Relaxed point defects in MgSnSb2 (I-42d)

Each is one defect in a periodic cell, named by the atoms that it adds and removes. Nearby atoms may have rearranged, and its site needn't be the most stable one. Unless it was free, the lattice is the bulk crystal's, which may come from another functional.

Al in place of one Sn atom (AlMg24Sb48Sn23, charge -1), relaxed in r2SCAN+rVV10:
96
Lattice="-9.8073 -9.8073 -6.4212 9.8073 -9.8073 -6.4212 6.5382 -6.5382 12.8424" pbc="T T T"
Sb 1.611 -17.982 -11.205
Mg -0.052 -16.379 -9.579
Sb 1.639 -14.737 -8.022
Mg -3.226 -16.365 -6.452
Mg 3.249 -16.381 -6.385
Sn 0.002 -13.089 -6.414
Sn 6.547 -13.065 -6.399
Mg -3.274 -9.812 -6.413
Mg 9.801 -9.81 -6.402
Sb 1.565 -18.058 -4.922
Sb 4.878 -21.256 -4.826
Sb -1.645 -14.716 -4.803
Sb 4.891 -14.713 -4.822
Sb -4.908 -11.431 -4.8
Sb 1.65 -11.44 -4.819
Sb 8.189 -11.446 -4.781
Sb -1.646 -8.167 -4.813
Sb 4.907 -8.177 -4.811
Mg 3.24 -19.57 -3.27
Sn 0.037 -16.392 -3.261
Sn 6.542 -16.333 -3.205
Mg -3.276 -13.082 -3.213
Mg 3.269 -13.083 -3.207
Mg 9.861 -13.042 -3.157
Sn -6.58 -9.84 -3.161
Sn 0.002 -9.805 -3.209
Sn 6.577 -9.767 -3.168
Mg -3.275 -6.538 -3.201
Mg 3.276 -6.539 -3.214
Sb 1.639 -21.237 -1.642
Sb 4.905 -18.001 -1.62
Sb 1.62 -14.722 -1.623
Sb 8.171 -14.689 -1.603
Sb -1.634 -11.453 -1.605
Sb 4.913 -11.453 -1.619
Sb -4.914 -8.163 -1.612
Sb 1.636 -8.162 -1.601
Sb -1.637 -4.909 -1.598
Sb 4.91 -4.915 -1.596
Sb 11.371 -11.369 -1.5
Sb 8.246 -8.248 -1.503
Sn 3.259 -22.871 -0.007
Mg 6.535 -19.617 -0.001
Sn 3.273 -16.346 -0.014
Sn 9.809 -16.335 0.004
Mg 0.005 -13.088 -0.008
Mg 13.042 -13.062 -0.039
Mg 6.559 -13.04 0.03
Sn -3.281 -9.806 -0.001
Sn 3.284 -9.812 -0.003
Al 9.806 -9.81 0
Mg 0 -6.535 0.007
Sn 3.273 -3.271 0.011
Sb 8.239 -11.369 1.502
Sb 4.926 -21.26 1.607
Sb 1.621 -17.977 1.597
Sb 8.164 -17.981 1.606
Sb -1.63 -14.721 1.593
Sb 4.915 -14.71 1.595
Sb 11.455 -14.707 1.61
Sb 1.624 -11.441 1.602
Sb -1.626 -8.177 1.607
Sb 4.932 -8.175 1.596
Sb 1.616 -4.897 1.616
Sn 3.268 -19.619 3.203
Sn 9.804 -19.622 3.219
Mg -0.008 -16.349 3.208
Mg 6.538 -16.342 3.211
Mg 13.071 -16.345 3.208
Sn -3.281 -13.081 3.2
Sn 3.266 -13.083 3.214
Sn 9.775 -13.034 3.159
Mg 6.565 -9.864 3.157
Mg -0.004 -9.814 3.214
Sn 3.278 -6.545 3.2
Sb 4.903 -17.975 4.817
Sb 11.443 -17.975 4.819
Sb 1.625 -14.725 4.824
Sb 8.19 -14.709 4.798
Sb 14.71 -14.725 4.821
Sb -1.644 -11.444 4.813
Sb 4.901 -11.427 4.808
Sb 1.635 -8.181 4.814
Sb 8.172 -8.195 4.778
Sb 4.897 -4.902 4.819
Mg 9.814 -16.335 6.42
Sn -0.022 -13.09 6.438
Sn 6.539 -13.082 6.41
Mg 3.264 -9.813 6.421
Mg 9.811 -9.811 6.397
Sn 6.544 -6.558 6.402
Sb 1.64 -11.45 8.024
Sb 8.184 -11.444 8.018
Sb 4.889 -8.172 8.023
Sn 6.535 -9.808 9.631
Sb 8.167 -8.167 11.242
